Relaxed structures: F-43m BeS(110) on Immm K2PtS2(011)

5 cells of BeS(110) on 4 of K2PtS2(011), with [1-12] along [11-1]; the film is strained by +2.7% and −1.9% in the plane and +0.0% along its normal. The learned potential PET-MAD placed the film on the substrate, for up to three pairs of terminations. DFT then relaxed up to 6 Å on each side of the interface, with the rest of the substrate held and the rest of the film rigid, and the same atoms of each slab alone.

The interface (55 Be, 32 K, 16 Pt and 87 S atoms), relaxed in r2SCAN+rVV10:
190
Lattice="1.8051 5.8401 0 -12.6355 5.8401 0 0 0 53.76" pbc="T T F"
K -0.001 1.288 6.764
K -9.026 7.128 6.764
K -5.416 7.128 6.764
K -1.806 7.128 6.764
S -5.419 3.858 7.13
S -1.809 3.858 7.13
S -10.834 9.698 7.13
S -7.224 9.698 7.13
Pt -7.226 4.74 8.375
Pt -3.615 4.74 8.375
Pt -0.005 4.74 8.375
Pt -9.031 10.58 8.375
S -9.029 5.673 9.6
S -5.419 5.673 9.6
S -1.809 5.673 9.6
S -10.834 11.513 9.6
K -1.806 2.476 10.132
K -10.831 8.316 10.132
K -7.221 8.316 10.132
K -3.611 8.316 10.132
K -10.83 5.433 12.252
K -7.22 5.433 12.252
K -3.61 5.433 12.252
K 0 5.433 12.252
S -3.61 2.225 12.758
S 0 2.225 12.758
S -9.025 8.065 12.758
S -5.415 8.065 12.758
Pt -5.415 3.152 13.982
Pt -1.805 3.152 13.982
Pt -10.83 8.993 13.982
Pt -7.22 8.993 13.982
S -7.22 4.08 15.205
S -3.61 4.08 15.205
S 0 4.08 15.205
S -9.025 9.92 15.205
K 0 0.871 15.711
K -9.025 6.712 15.711
K -5.415 6.712 15.711
K -1.805 6.712 15.711
K -5.415 3.857 17.875
K -1.805 3.857 17.875
K -10.83 9.697 17.875
K -7.22 9.697 17.875
S -10.83 6.489 18.381
S -7.22 6.489 18.381
S -3.61 6.489 18.381
S 0 6.489 18.381
Pt 0 1.576 19.605
Pt -9.025 7.416 19.605
Pt -5.415 7.416 19.605
Pt -1.805 7.416 19.605
S -5.415 2.504 20.828
S -1.805 2.504 20.828
S -10.83 8.344 20.828
S -7.22 8.344 20.828
K -10.83 5.135 21.334
K -7.22 5.135 21.334
K -3.61 5.135 21.334
K 0 5.135 21.334
K -3.617 2.238 23.52
K -0.012 2.274 23.485
K -9.041 8.096 23.469
K -5.425 8.068 23.505
S -9.066 4.911 23.99
S -5.419 4.862 24.036
S -1.815 4.914 24.038
S -10.874 10.81 23.993
Pt -7.243 5.801 25.241
Pt -10.856 5.865 25.237
Pt -3.633 5.783 25.307
Pt -0.026 5.844 25.298
S -0.014 0.917 26.522
S -5.465 6.633 26.529
S -9.046 6.738 26.463
S -1.839 6.638 26.617
K -10.81 9.344 26.746
K -1.77 3.453 26.834
K -7.242 9.296 26.814
K -5.421 3.369 26.94
S -2.631 2.417 29.681
S 0.615 3.526 29.672
S -7.357 5.901 29.669
S -4.095 7.129 29.678
S -8.78 10.521 29.656
Be -2.134 6.705 29.906
Be -0.686 1.992 30.016
Be -5.409 5.639 30.095
Be -8.653 4.443 30.203
Be -10.086 9.048 30.159
S -0.284 0.58 31.44
Be -2.954 3.546 31.402
S -4.961 4.136 31.437
Be 0.262 4.689 31.392
S -1.725 5.297 31.398
Be -10.926 5.837 31.395
Be -7.657 7.012 31.414
Be -4.385 8.215 31.42
S -9.668 7.574 31.479
S -6.409 8.766 31.48
Be -0.628 1.778 33.174
S -2.628 2.37 33.159
S 0.612 3.529 33.157
Be -8.566 4.116 33.196
Be -5.306 5.293 33.181
S -7.318 5.861 33.176
Be -2.059 6.456 33.158
S -4.063 7.041 33.171
Be -10.019 8.783 33.191
S -8.772 10.53 33.165
S -0.281 0.602 34.884
Be -2.967 3.528 34.885
S -4.974 4.106 34.884
Be 0.282 4.696 34.885
S -1.725 5.274 34.884
Be -10.91 5.864 34.885
Be -7.66 7.032 34.885
S -9.667 7.61 34.884
Be -4.411 8.2 34.885
S -6.418 8.778 34.884
Be -0.621 1.776 36.604
S -2.627 2.354 36.604
S 0.622 3.522 36.604
Be -8.563 4.112 36.604
Be -5.314 5.28 36.604
S -7.321 5.858 36.604
Be -2.065 6.448 36.604
S -4.072 7.026 36.604
Be -10.007 8.784 36.604
S -8.765 10.53 36.604
S -0.281 0.602 38.323
Be -2.967 3.528 38.324
S -4.974 4.106 38.323
Be 0.282 4.696 38.324
S -1.725 5.274 38.323
Be -10.91 5.864 38.324
Be -7.66 7.032 38.324
S -9.667 7.61 38.323
Be -4.411 8.2 38.324
S -6.418 8.778 38.323
Be -0.621 1.776 40.043
S -2.627 2.354 40.043
S 0.622 3.522 40.043
Be -8.563 4.112 40.043
Be -5.314 5.28 40.043
S -7.321 5.858 40.043
Be -2.065 6.448 40.043
S -4.072 7.026 40.043
Be -10.007 8.784 40.043
S -8.765 10.53 40.043
S -0.281 0.602 41.762
Be -2.967 3.528 41.763
S -4.974 4.106 41.762
Be 0.282 4.696 41.763
S -1.725 5.274 41.762
Be -10.91 5.864 41.763
Be -7.66 7.032 41.763
S -9.667 7.61 41.762
Be -4.411 8.2 41.763
S -6.418 8.778 41.762
Be -0.618 1.781 43.452
S -2.626 2.363 43.482
S 0.623 3.531 43.482
Be -8.561 4.117 43.452
Be -5.311 5.285 43.452
S -7.319 5.867 43.482
Be -2.062 6.454 43.452
S -4.07 7.035 43.482
Be -10.005 8.79 43.452
S -8.763 10.539 43.482
S -0.278 0.599 45.178
Be -2.969 3.528 45.236
S -4.971 4.103 45.178
Be 0.281 4.696 45.236
S -1.722 5.271 45.178
Be -10.911 5.864 45.236
Be -7.662 7.032 45.236
S -9.664 7.607 45.178
Be -4.413 8.2 45.236
S -6.415 8.775 45.178
Be -0.72 2.104 46.486
Be -8.662 4.44 46.486
Be -5.413 5.608 46.486
Be -2.164 6.776 46.486
Be -10.107 9.112 46.486
S -2.651 2.404 46.976
S 0.598 3.572 46.976
S -7.344 5.908 46.976
S -4.095 7.076 46.976
S -8.788 10.581 46.976

The strained slab of F-43m BeS(110) alone (55 Be and 55 S atoms), relaxed in r2SCAN+rVV10:
110
Lattice="1.8051 5.8401 0 -12.6355 5.8401 0 0 0 30.72" pbc="T T F"
S -2.673 2.39 6.697
S 0.576 3.558 6.698
S -7.366 5.894 6.697
S -4.117 7.062 6.697
S -8.81 10.566 6.698
Be -0.74 2.081 7.163
Be -8.681 4.417 7.164
Be -5.432 5.585 7.163
Be -2.183 6.753 7.163
Be -10.126 9.089 7.164
Be -2.994 3.52 8.434
Be 0.255 4.688 8.434
Be -10.936 5.856 8.434
Be -7.687 7.024 8.434
Be -4.438 8.192 8.434
S -0.304 0.594 8.495
S -4.997 4.098 8.495
S -1.748 5.266 8.495
S -9.691 7.602 8.495
S -6.441 8.77 8.495
Be -0.645 1.776 10.225
S -2.652 2.358 10.202
S 0.597 3.526 10.202
Be -8.586 4.112 10.225
Be -5.337 5.28 10.225
S -7.345 5.863 10.202
Be -2.089 6.448 10.225
S -4.096 7.03 10.202
Be -10.031 8.784 10.226
S -8.789 10.535 10.202
S -0.303 0.596 11.923
Be -2.989 3.523 11.923
S -4.996 4.1 11.923
Be 0.26 4.691 11.923
S -1.747 5.268 11.923
Be -10.932 5.859 11.923
Be -7.682 7.027 11.923
S -9.689 7.604 11.923
Be -4.433 8.195 11.923
S -6.44 8.773 11.923
Be -0.643 1.771 13.643
S -2.649 2.348 13.643
S 0.6 3.516 13.643
Be -8.585 4.107 13.643
Be -5.336 5.275 13.643
S -7.343 5.853 13.643
Be -2.087 6.443 13.643
S -4.093 7.021 13.643
Be -10.029 8.779 13.643
S -8.787 10.525 13.643
S -0.303 0.596 15.362
Be -2.989 3.523 15.363
S -4.996 4.1 15.362
Be 0.26 4.691 15.363
S -1.747 5.268 15.362
Be -10.932 5.859 15.363
Be -7.682 7.027 15.363
S -9.689 7.604 15.362
Be -4.433 8.195 15.363
S -6.44 8.773 15.362
Be -0.643 1.771 17.082
S -2.649 2.348 17.082
S 0.6 3.516 17.082
Be -8.585 4.107 17.082
Be -5.336 5.275 17.082
S -7.343 5.853 17.082
Be -2.087 6.443 17.082
S -4.093 7.021 17.082
Be -10.029 8.779 17.082
S -8.787 10.525 17.082
S -0.303 0.596 18.801
Be -2.989 3.523 18.802
S -4.996 4.1 18.801
Be 0.26 4.691 18.802
S -1.747 5.268 18.801
Be -10.932 5.859 18.802
Be -7.682 7.027 18.802
S -9.689 7.604 18.801
Be -4.433 8.195 18.802
S -6.44 8.773 18.801
Be -0.64 1.776 20.491
S -2.648 2.357 20.521
S 0.601 3.525 20.521
Be -8.583 4.112 20.491
Be -5.333 5.28 20.491
S -7.341 5.862 20.521
Be -2.084 6.448 20.491
S -4.092 7.029 20.521
Be -10.027 8.784 20.491
S -8.785 10.534 20.521
S -0.3 0.594 22.217
S -4.993 4.098 22.217
S -1.744 5.266 22.217
S -9.686 7.602 22.217
S -6.437 8.77 22.217
Be -2.991 3.523 22.275
Be 0.259 4.691 22.275
Be -10.933 5.859 22.275
Be -7.684 7.027 22.275
Be -4.435 8.195 22.275
Be -0.742 2.099 23.525
Be -8.684 4.435 23.525
Be -5.435 5.603 23.525
Be -2.186 6.771 23.525
Be -10.128 9.107 23.525
S -2.673 2.399 24.015
S 0.576 3.567 24.015
S -7.366 5.903 24.015
S -4.117 7.071 24.015
S -8.81 10.575 24.015
